Relaxed structures: Pt3Cu

In Pt3Cu, every Cu atom was replaced by Rh or Pd. Each began in the structure of Pt3Cu, and the atoms and the lattice relaxed within its symmetry.

Pt3Cu (Cmmm), relaxed in LDA (GPAW):
{"group": "Cmmm", "cell": {"a": 5.374, "b": 7.627, "c": 2.709}, "sites": [["Cu", "2b", 0, 0.5, 0], ["Pt", "2a", 0, 0, 0], ["Pt", "4f", 0.25, 0.25, 0.5]]}

Pt3Cu (Cmmm), relaxed in r2SCAN-L (VASP):
{"group": "Cmmm", "cell": {"a": 5.489, "b": 7.806, "c": 2.772}, "sites": [["Cu", "2b", 0, 0.5, 0], ["Pt", "2a", 0, 0, 0], ["Pt", "4f", 0.25, 0.25, 0.5]]}

Pt3Cu (Cmmm), relaxed in AM05 (SIESTA):
{"group": "Cmmm", "cell": {"a": 5.403, "b": 7.675, "c": 2.722}, "sites": [["Cu", "2b", 0, 0.5, 0], ["Pt", "2a", 0, 0, 0], ["Pt", "4f", 0.25, 0.25, 0.5]]}

Pt3Rh (Cmmm), relaxed in r2SCAN (our DFT code):
{"group": "Cmmm", "cell": {"a": 5.526, "b": 7.813, "c": 2.762}, "sites": [["Pt", "2a", 0, 0, 0], ["Pt", "4f", 0.25, 0.25, 0.5], ["Rh", "2b", 0, 0.5, 0]]}

Pt3Rh (Cmmm), relaxed in LDA (GPAW):
{"group": "Cmmm", "cell": {"a": 5.458, "b": 7.717, "c": 2.728}, "sites": [["Pt", "2a", 0, 0, 0], ["Pt", "4f", 0.25, 0.25, 0.5], ["Rh", "2b", 0, 0.5, 0]]}

Pt3Rh (Cmmm), relaxed in r2SCAN-L (VASP):
{"group": "Cmmm", "cell": {"a": 5.571, "b": 7.875, "c": 2.788}, "sites": [["Pt", "2a", 0, 0, 0], ["Pt", "4f", 0.25, 0.25, 0.5], ["Rh", "2b", 0, 0.5, 0]]}

Pt3Rh (Cmmm), relaxed in AM05 (SIESTA):
{"group": "Cmmm", "cell": {"a": 5.479, "b": 7.749, "c": 2.74}, "sites": [["Pt", "2a", 0, 0, 0], ["Pt", "4f", 0.25, 0.25, 0.5], ["Rh", "2b", 0, 0.5, 0]]}

Pt3Pd (Cmmm), relaxed in r2SCAN (our DFT code):
{"group": "Cmmm", "cell": {"a": 5.581, "b": 7.855, "c": 2.767}, "sites": [["Pd", "2b", 0, 0.5, 0], ["Pt", "2a", 0, 0, 0], ["Pt", "4f", 0.25, 0.25, 0.5]]}

Pt3Pd (Cmmm), relaxed in LDA (GPAW):
{"group": "Cmmm", "cell": {"a": 5.494, "b": 7.742, "c": 2.735}, "sites": [["Pd", "2b", 0, 0.5, 0], ["Pt", "2a", 0, 0, 0], ["Pt", "4f", 0.25, 0.25, 0.5]]}

Pt3Pd (Cmmm), relaxed in r2SCAN-L (VASP):
{"group": "Cmmm", "cell": {"a": 5.621, "b": 7.928, "c": 2.791}, "sites": [["Pd", "2b", 0, 0.5, 0], ["Pt", "2a", 0, 0, 0], ["Pt", "4f", 0.25, 0.25, 0.5]]}

Pt3Pd (Cmmm), relaxed in AM05 (SIESTA):
{"group": "Cmmm", "cell": {"a": 5.519, "b": 7.766, "c": 2.747}, "sites": [["Pd", "2b", 0, 0.5, 0], ["Pt", "2a", 0, 0, 0], ["Pt", "4f", 0.25, 0.25, 0.5]]}

Pt3Pd (Cmmm), held on the lattice of Pt3Cu, relaxed in r2SCAN (our DFT code):
{"group": "Cmmm", "cell": {"a": 5.445, "b": 7.734, "c": 2.747}, "sites": [["Pd", "2b", 0, 0.5, 0], ["Pt", "2a", 0, 0, 0], ["Pt", "4f", 0.25, 0.25, 0.5]]}

Pt3Pd (Cmmm), held on the lattice of Pt3Cu, relaxed in PBEsol (our DFT code):
{"group": "Cmmm", "cell": {"a": 5.42, "b": 7.687, "c": 2.731}, "sites": [["Pd", "2b", 0, 0.5, 0], ["Pt", "2a", 0, 0, 0], ["Pt", "4f", 0.25, 0.25, 0.5]]}

Pt3Pd (Cmmm), held on the lattice of Pt3Cu, relaxed in LDA (GPAW):
{"group": "Cmmm", "cell": {"a": 5.374, "b": 7.628, "c": 2.709}, "sites": [["Pd", "2b", 0, 0.5, 0], ["Pt", "2a", 0, 0, 0], ["Pt", "4f", 0.25, 0.25, 0.5]]}

Pt3Pd (Cmmm), held on the lattice of Pt3Cu, relaxed in r2SCAN-L (VASP):
{"group": "Cmmm", "cell": {"a": 5.49, "b": 7.805, "c": 2.772}, "sites": [["Pd", "2b", 0, 0.5, 0], ["Pt", "2a", 0, 0, 0], ["Pt", "4f", 0.25, 0.25, 0.5]]}

Pt3Pd (Cmmm), held on the lattice of Pt3Cu, relaxed in AM05 (SIESTA):
{"group": "Cmmm", "cell": {"a": 5.403, "b": 7.674, "c": 2.722}, "sites": [["Pd", "2b", 0, 0.5, 0], ["Pt", "2a", 0, 0, 0], ["Pt", "4f", 0.25, 0.25, 0.5]]}
